Relaxed structures: P42/mnm SnO2(100) on I41/amd ScVO4(110)

2 cells of SnO2(100) on 1 of ScVO4(110), with [011] along [1-1-1]; the film is strained by +0.8% and −4.6% in the plane and +2.0% along its normal. The learned potential PET-MAD placed the film on the substrate, for up to three pairs of terminations. DFT then relaxed up to 6 Å on each side of the interface, with the rest of the substrate held and the rest of the film rigid, and the same atoms of each slab alone.

The interface (64 O, 8 Sc, 16 Sn and 8 V atoms), relaxed in r2SCAN+rVV10:
96
Lattice="5.6838 0 0 -2.3916 5.1561 0 0 0 51.2" pbc="T T F"
O -1.034 4.062 6.547
O 4.35 1.105 6.551
V -1.192 2.584 7.385
Sc 2.845 0.009 7.643
O 3.072 2.284 8.355
O 0.211 2.877 8.372
O 1.391 0.424 9.006
O 1.903 4.738 9.008
V 0.002 0.001 9.911
Sc 1.649 2.58 9.855
O -0.193 1.397 10.838
O 3.491 3.754 10.828
O 2.659 1.418 11.367
O 0.637 3.737 11.37
V 2.842 0 12.295
Sc -1.196 2.578 12.295
O 4.21 0.423 13.22
O -0.918 4.733 13.22
O 0.278 2.155 13.765
O 3.014 3.001 13.765
Sc 0 0 14.69
V 1.646 2.578 14.69
O 1.838 1.159 15.616
O 1.454 3.997 15.616
O 4.68 1.159 16.16
O -1.388 3.997 16.16
Sc 2.842 0 17.085
V -1.196 2.578 17.085
O 3.12 2.155 18.011
O 0.172 3.001 18.011
O 1.368 0.423 18.555
O 1.924 4.733 18.555
V 0 0 19.481
Sc 1.646 2.578 19.481
O -0.194 1.433 20.377
O 3.46 3.747 20.43
O 0.596 3.814 20.852
O 2.643 1.415 20.961
Sc 4.449 2.531 21.87
V 0.451 5.147 21.869
O 4.269 0.4 22.728
O -0.915 4.768 22.84
O 0.475 2.384 23.071
O 3 2.774 23.42
Sc 3.209 4.77 24.186
V 1.538 2.367 24.353
O 1.478 3.899 25.131
O 0.2 1.312 25.291
O 2.786 1.324 25.538
O -1.296 3.883 25.623
Sn 4.411 2.101 26.557
Sn 0.207 4.767 26.617
O 4.276 0.324 27.52
O 0.235 2.985 27.605
O 1.408 0.391 28.049
O 3.097 2.909 28.026
Sn 1.478 2.162 29.021
Sn 3.127 4.705 28.998
O -0.129 1.343 29.97
O 1.536 3.94 29.987
O -1.308 3.926 30.447
O 2.717 1.353 30.459
Sn 4.319 2.146 31.425
Sn 0.282 4.724 31.425
O 4.252 0.378 32.419
O 0.214 2.956 32.419
O 1.41 0.379 32.854
O 3.056 2.958 32.854
Sn 1.479 2.145 33.849
Sn 3.125 4.723 33.849
O -0.103 1.337 34.84
O 1.544 3.915 34.84
O 2.74 1.336 35.28
O -1.298 3.914 35.28
Sn 4.319 2.146 36.272
Sn 0.282 4.724 36.272
O 4.252 0.378 37.266
O 0.214 2.956 37.266
O 1.41 0.379 37.702
O 3.056 2.958 37.702
Sn 1.479 2.145 38.696
Sn 3.125 4.723 38.696
O -0.133 1.361 39.645
O 1.513 3.939 39.645
O 2.702 1.365 40.18
O -1.336 3.943 40.18
Sn 4.331 2.139 41.12
Sn 0.293 4.717 41.12
O 4.348 0.315 42.024
O 0.31 2.893 42.024
O 1.568 0.277 42.69
O 3.214 2.855 42.69
Sn 1.447 2.169 43.558
Sn 3.093 4.747 43.558
O 0.11 1.209 44.634
O 1.756 3.787 44.634

The slab of I41/amd ScVO4(110) alone (32 O, 8 Sc and 8 V atoms), relaxed in r2SCAN+rVV10:
48
Lattice="5.6838 0 0 -2.3916 5.1561 0 0 0 32" pbc="T T F"
O 4.35 1.105 6.654
O -1.034 4.062 6.65
V -1.192 2.584 7.489
Sc 2.845 0.009 7.746
O 3.072 2.284 8.458
O 0.211 2.877 8.475
O 1.391 0.424 9.109
O 1.903 4.738 9.111
V 0.002 0.001 10.014
Sc 1.649 2.58 9.958
O -0.193 1.397 10.941
O 3.491 3.754 10.931
O 2.659 1.418 11.47
O 0.637 3.737 11.473
V 2.842 0 12.398
Sc -1.196 2.578 12.398
O 4.21 0.423 13.323
O -0.918 4.733 13.323
O 0.278 2.155 13.868
O 3.014 3.001 13.868
Sc 0 0 14.793
V 1.646 2.578 14.793
O 1.838 1.159 15.719
O 1.454 3.997 15.719
O 4.68 1.159 16.263
O -1.388 3.997 16.263
Sc 2.842 0 17.189
V -1.196 2.578 17.189
O 3.12 2.155 18.114
O 0.172 3.001 18.114
O 1.368 0.423 18.659
O 1.924 4.733 18.659
V 0 0 19.584
Sc 1.646 2.578 19.584
O -0.188 1.416 20.513
O 3.459 3.723 20.498
O 0.633 3.811 20.962
O 2.644 1.411 21.088
Sc 4.434 2.559 21.984
V 0.429 5.131 21.98
O -1.016 4.725 22.799
O 4.223 0.385 22.91
O 0.332 2.482 23.316
O 3.1 2.795 23.617
Sc 3.202 4.86 24.264
V 1.563 2.458 24.458
O 1.219 0.973 25.258
O 1.662 3.904 25.342

The strained slab of P42/mnm SnO2(100) alone (32 O and 16 Sn atoms), relaxed in r2SCAN+rVV10:
48
Lattice="5.6838 0 0 -2.3916 5.1561 0 0 0 33.6" pbc="T T F"
O 2.939 1.218 7.239
O -1.099 3.796 7.238
Sn 4.284 2.173 8.311
Sn 0.246 4.751 8.311
O 4.412 0.277 9.173
O 0.374 2.854 9.173
O 1.507 0.317 9.841
O 3.153 2.895 9.841
Sn 1.487 2.144 10.743
Sn 3.133 4.722 10.743
O -0.139 1.368 11.686
O 1.507 3.946 11.686
O 2.708 1.363 12.215
O -1.329 3.941 12.215
Sn 4.32 2.148 13.164
Sn 0.282 4.726 13.164
O 4.253 0.381 14.158
O 0.215 2.959 14.158
O 1.411 0.382 14.594
O 3.057 2.96 14.594
Sn 1.48 2.148 15.588
Sn 3.126 4.726 15.588
O -0.102 1.339 16.58
O 1.544 3.917 16.58
O 2.741 1.338 17.02
O -1.297 3.916 17.02
Sn 4.32 2.148 18.012
Sn 0.282 4.726 18.012
O 4.253 0.381 19.006
O 0.215 2.959 19.006
O 1.411 0.382 19.441
O 3.057 2.96 19.441
Sn 1.48 2.148 20.436
Sn 3.126 4.726 20.436
O -0.132 1.363 21.384
O 1.514 3.941 21.384
O 2.703 1.368 21.919
O -1.335 3.946 21.919
Sn 4.332 2.142 22.86
Sn 0.294 4.72 22.86
O 4.349 0.317 23.764
O 0.311 2.895 23.764
O 1.569 0.279 24.43
O 3.215 2.857 24.43
Sn 1.448 2.171 25.297
Sn 3.094 4.75 25.297
O 0.111 1.212 26.373
O 1.757 3.79 26.373
